Relaxed point defects in CuPt2InSn2Hf3 (Imm2)

Each is one defect in a periodic cell, named by the atoms that it adds and removes. Nearby atoms may have rearranged, and its site needn't be the most stable one. Unless it was free, the lattice is the bulk crystal's, which may come from another functional.

One Cu vacancy (Cu7Hf24In8Pt16Sn16), relaxed in r2SCAN:
71
Lattice="8.9014 0 -6.2979 -17.8027 0 0 0 13.345 0" pbc="T T T"
Pt -8.901 4.442 -6.282
Pt -4.454 4.439 -6.287
Pt 0 4.442 -6.286
Pt 4.454 4.439 -6.287
Pt -8.901 8.903 -6.282
Pt -4.454 8.906 -6.287
Pt 0 8.903 -6.286
Pt 4.454 8.906 -6.287
In -6.699 0 -4.826
In -2.227 0 -4.799
In 2.227 0 -4.799
In 6.699 0 -4.826
Hf -8.901 2.127 -4.76
Hf -8.901 6.672 -4.754
Hf -4.454 6.672 -4.754
Hf 0 6.672 -4.752
Hf 4.454 6.672 -4.754
Hf -8.901 11.218 -4.76
Hf -4.451 2.191 -4.705
Hf 0 2.2 -4.705
Hf 4.451 2.191 -4.705
Sn -11.119 4.479 -4.681
Sn -6.684 4.479 -4.681
Sn -2.228 4.487 -4.681
Sn 2.228 4.487 -4.681
Sn -11.119 8.866 -4.681
Sn -6.684 8.866 -4.681
Sn -2.228 8.858 -4.681
Sn 2.228 8.858 -4.681
Hf 0 11.145 -4.705
Hf -4.451 11.154 -4.705
Hf 4.451 11.154 -4.705
Cu -11.126 6.672 -3.177
Cu -6.677 6.672 -3.177
Cu -2.225 6.672 -3.176
Cu 2.225 6.672 -3.176
Pt -11.126 2.229 -3.133
Pt -6.677 2.229 -3.133
Pt -2.226 2.227 -3.135
Pt 2.226 2.227 -3.135
Pt -11.126 11.116 -3.133
Pt -6.677 11.116 -3.133
Pt -2.226 11.118 -3.135
Pt 2.226 11.118 -3.135
In -13.354 6.672 -1.665
In -8.901 6.672 -1.665
In -4.449 6.672 -1.665
In 0 6.672 -1.662
Hf -11.129 0 -1.601
Hf -6.674 0 -1.601
Hf -15.581 4.468 -1.561
Hf -11.129 4.469 -1.562
Hf -6.673 4.469 -1.562
Hf -2.222 4.468 -1.561
Hf -15.581 8.877 -1.561
Hf -11.129 8.876 -1.562
Hf -6.673 8.876 -1.562
Hf -2.222 8.877 -1.561
Hf -2.104 0 -1.542
Hf 2.104 0 -1.542
Sn -13.366 2.164 -1.529
Sn -8.901 2.181 -1.541
Sn -4.437 2.164 -1.529
Sn 0 2.15 -1.508
Sn -13.366 11.181 -1.529
Sn -8.901 11.164 -1.541
Sn -4.437 11.181 -1.529
Sn 0 11.195 -1.508
Cu -13.36 0 -0.02
Cu -8.901 0 -0.024
Cu -4.443 0 -0.02
